Relaxed structures: I41/amd Sn(110) on P42/mnm RuO2(110)

6 cells of Sn(110) on 4 of RuO2(110), with [1-15] along [1-12]; the film is strained by +4.7% and −4.8% in the plane and +0.6% along its normal. The learned potential PET-MAD placed the film on the substrate, for up to three pairs of terminations. DFT then relaxed up to 6 Å on each side of the interface, with the rest of the substrate held and the rest of the film rigid, and the same atoms of each slab alone.

The interface (O64Ru32Sn36), relaxed in r2SCAN+rVV10:
132
Lattice="6.2205 6.3195 0 -6.2205 6.3195 0 0 0 38.4" pbc="T T F"
O -0.004 0.005 7.362
O -3.115 6.324 7.362
O -0.004 6.324 7.362
O 3.106 6.324 7.362
O -1.554 1.961 8.486
O 1.556 1.961 8.486
O -1.553 4.363 8.485
O 1.558 4.363 8.485
Ru -4.668 6.321 8.454
Ru -1.557 6.321 8.454
Ru 1.553 6.32 8.454
Ru 4.663 6.321 8.454
O -1.554 8.28 8.486
O 1.556 8.28 8.486
O -1.553 10.682 8.485
O 1.558 10.682 8.485
Ru -3.108 3.162 8.631
Ru 0.002 3.162 8.631
Ru 3.112 3.162 8.631
Ru 0.002 9.482 8.631
O 0.002 0.001 9.744
O -3.109 6.321 9.744
O 0.002 6.321 9.744
O 3.112 6.321 9.744
O -0.001 3.159 10.5
O 3.109 3.159 10.5
O -0.001 9.479 10.5
O 3.109 9.479 10.5
Ru 0.001 0.002 11.684
Ru -1.555 3.16 11.714
Ru 1.555 3.16 11.714
O -4.664 5.1 11.7
O -1.553 5.1 11.7
O 1.557 5.1 11.7
O 4.667 5.1 11.7
Ru -3.109 6.322 11.684
Ru 0.001 6.322 11.684
Ru 3.112 6.322 11.684
O -4.664 7.54 11.699
O -1.554 7.54 11.699
O 1.556 7.54 11.699
O 4.667 7.54 11.699
Ru -1.555 9.48 11.714
Ru 1.555 9.48 11.714
O -3.11 3.16 12.934
O 0 3.16 12.934
O 3.11 3.16 12.934
O 0 9.479 12.934
O 0 0 13.634
O -3.11 6.319 13.634
O 0 6.319 13.634
O 3.11 6.319 13.634
O -1.552 1.932 14.864
O 1.555 1.93 14.87
Ru 0.003 3.158 14.853
O -1.556 4.383 14.863
O 1.558 4.386 14.864
Ru -4.671 6.316 14.894
Ru -1.556 6.314 14.869
Ru 1.554 6.325 14.864
Ru 4.673 6.325 14.891
O -1.558 8.253 14.863
O 1.554 8.257 14.858
Ru -3.109 9.479 14.859
Ru -0.003 9.482 14.855
Ru 3.109 9.479 14.853
O -1.553 10.71 14.873
O 1.552 10.707 14.869
O -6.218 6.32 16.142
O -3.114 6.323 16.09
O 0 6.323 16.064
O 3.114 6.318 16.075
O 0.011 3.158 16.771
O -3.105 9.47 16.775
O -0.014 9.464 16.776
O 3.105 9.462 16.771
Ru -1.546 3.156 17.956
Ru 1.56 3.169 17.977
O -4.659 5.052 18.038
O -1.55 5.067 17.997
O 1.565 5.085 18.042
Ru -3.107 6.317 18.036
Ru -0.004 6.31 18.011
Ru 3.111 6.291 18.011
O 1.542 7.544 18.016
O 4.668 7.558 18.043
Ru -1.557 9.457 17.992
Ru 1.541 9.453 17.962
O 4.652 5.074 18.107
O -1.566 7.534 18.086
O -4.64 7.557 18.112
Ru 0.007 12.627 18.171
O -0.003 3.196 19.28
O 3.119 3.202 19.267
O -0.015 9.436 19.291
O 3.114 9.443 19.381
Sn -3.029 5.023 20.506
Sn 3.026 7.512 20.459
Sn -0.111 1.579 20.552
Sn 0.163 11.021 20.567
Sn 0.014 6.051 20.698
Sn -3.42 8.768 21.106
Sn 1.532 8.836 22.638
Sn -1.506 3.529 22.673
Sn 1.572 4.629 22.704
Sn 4.572 5.541 22.777
Sn -1.313 7.672 22.783
Sn -4.718 6.579 23.029
Sn 1.453 2.517 24.837
Sn 1.517 6.728 24.82
Sn 4.562 7.731 24.809
Sn -1.704 9.803 24.839
Sn -1.733 5.569 24.852
Sn 1.366 10.741 24.938
Sn 0.021 4.161 26.876
Sn 3.131 5.214 26.876
Sn -3.089 7.321 26.876
Sn 0.021 8.374 26.876
Sn 3.131 9.427 26.876
Sn 0.021 12.587 26.876
Sn 0.014 2.057 29.065
Sn -3.096 5.216 29.065
Sn 0.014 6.269 29.065
Sn 3.124 7.323 29.065
Sn -3.096 9.429 29.065
Sn 0.014 10.482 29.065
Sn -1.557 3.623 31.038
Sn 1.553 4.677 31.038
Sn 4.664 5.73 31.038
Sn -4.667 6.783 31.038
Sn -1.557 7.837 31.038
Sn 1.553 8.89 31.038

The strained slab of I41/amd Sn(110) alone (Sn36), relaxed in r2SCAN+rVV10:
36
Lattice="6.2205 6.3195 0 -6.2205 6.3195 0 0 0 24" pbc="T T F"
Sn -0.47 1.473 6.833
Sn -3.58 4.632 6.834
Sn -0.472 5.68 6.832
Sn 2.645 6.736 6.831
Sn -3.583 8.839 6.832
Sn -0.466 9.893 6.833
Sn -1.534 3.469 8.771
Sn 1.577 4.522 8.765
Sn 4.69 5.575 8.767
Sn -4.645 6.629 8.771
Sn -1.533 7.681 8.766
Sn 1.581 8.734 8.768
Sn 1.313 2.332 10.986
Sn -1.797 5.492 10.986
Sn 1.312 6.543 10.984
Sn 4.421 7.595 10.986
Sn -1.798 9.703 10.984
Sn 1.311 10.755 10.987
Sn -3.042 3.149 12.989
Sn 0.069 4.202 12.989
Sn 3.179 5.255 12.989
Sn -6.152 6.309 12.989
Sn -3.042 7.362 12.989
Sn 0.069 8.415 12.989
Sn 0.062 2.098 15.178
Sn -3.048 5.257 15.178
Sn 0.062 6.311 15.178
Sn 3.172 7.364 15.178
Sn -3.049 9.47 15.178
Sn 0.062 10.524 15.178
Sn -1.509 3.665 17.151
Sn 1.601 4.718 17.151
Sn 4.711 5.771 17.151
Sn -4.619 6.824 17.151
Sn -1.509 7.878 17.151
Sn 1.601 8.931 17.151
